ZrMn6AlIn3Sn2 (P-6m2)

ZrMn6AlIn3Sn2 was derived from ZrMn6AlSn5 (P-6m2; itself a constructed crystal) by replacing 60% of the Sn by In in an ordered pattern.

r2SCAN: meta-GGA DFT (VASP), gave the structure
PBEsol: plane-wave DFT (VASP), relaxed for itself
PET-OMat-S: machine-learned potential, relaxed for itself

Computing times, on virtual CPUs of a shared Intel Xeon server
Method | k-points | One run
r2SCAN (VASP) | 7×7×4 | not given
r2SCAN (GPAW) | 7×7×4 | 7.3 min on 8 CPUs
PBEsol (VASP) | 7×7×4 | not given
PET-OMat-S | n/a | under 1 s on 1 CPU
PBEsol+DMFT (w2dynamics) | 8×8×4 | not given
One run is the wall time to compute the 13-atom cell from scratch, at fixed geometry with those k-points, plus any analysis of its bands, orbitals and charges, which differs between methods. DMFT's k-points and times are for primitive cells, which can have fewer atoms, and one run covers its bands and all the iterations of its loop.

r2SCAN tends to overstate a metal's moments. The formation energy's elemental references include antiferromagnetic fcc Mn. Bulk ZrMn6AlIn3Sn2 was computed with parallel spins. At its relaxed geometry under PBEsol, one antiparallel start ends about 55 meV per magnetic atom higher, and no other order was tried. That test may not hold for r2SCAN, which finds much larger moments.

The crystal is hexagonal (P-6m2). Its primitive cell in POSCAR format:
ZrMn6AlIn3Sn2
1.0
5.555 0 0
-2.7775 4.8107 0
0 0 9.0989
Al Mn Zr Sn In
1 6 1 2 3
Direct
0.3333 0.6667 0
0.497 0.503 0.2368
0.0059 0.503 0.7632
0.497 0.9941 0.2368
0.497 0.503 0.7632
0.0059 0.503 0.2368
0.497 0.9941 0.7632
0 0 0
0.3333 0.6667 0.5
0.6667 0.3333 0.5
0.6667 0.3333 0
0 0 0.3329
0 0 0.6671

At 0 K, PET-OMat-S finds no imaginary vibration in a supercell of 52 atoms. Its r2SCAN energy of mixing from ZrMn6AlSn5 and ZrMn6AlIn5 in the P-6m2 structure is +26 meV/atom.

Property | r2SCAN | PBEsol | PET-OMat-S
Formation energy (eV/atom) | −0.123 | −0.014 | −0.033
Spin moment per atom (μB) | 1.63 | 0.94 | n/a
Volume per atom (Å³) | 18.70 | 16.23 | 17.11
Bulk modulus (GPa) | n/a | n/a | 83

It has no band gap in r2SCAN. Dynamical mean-field theory (PBEsol+DMFT in w2dynamics; U = 6 eV and J = 0.76 eV on Mn d) describes the paramagnet at 600 K. Such results depend on U and J. The paramagnet is a bad metal, in which d electrons of Mn scatter too strongly to form quasiparticles, so it has no mass enhancement. It has unscreened d moments of up to 3.2 μB.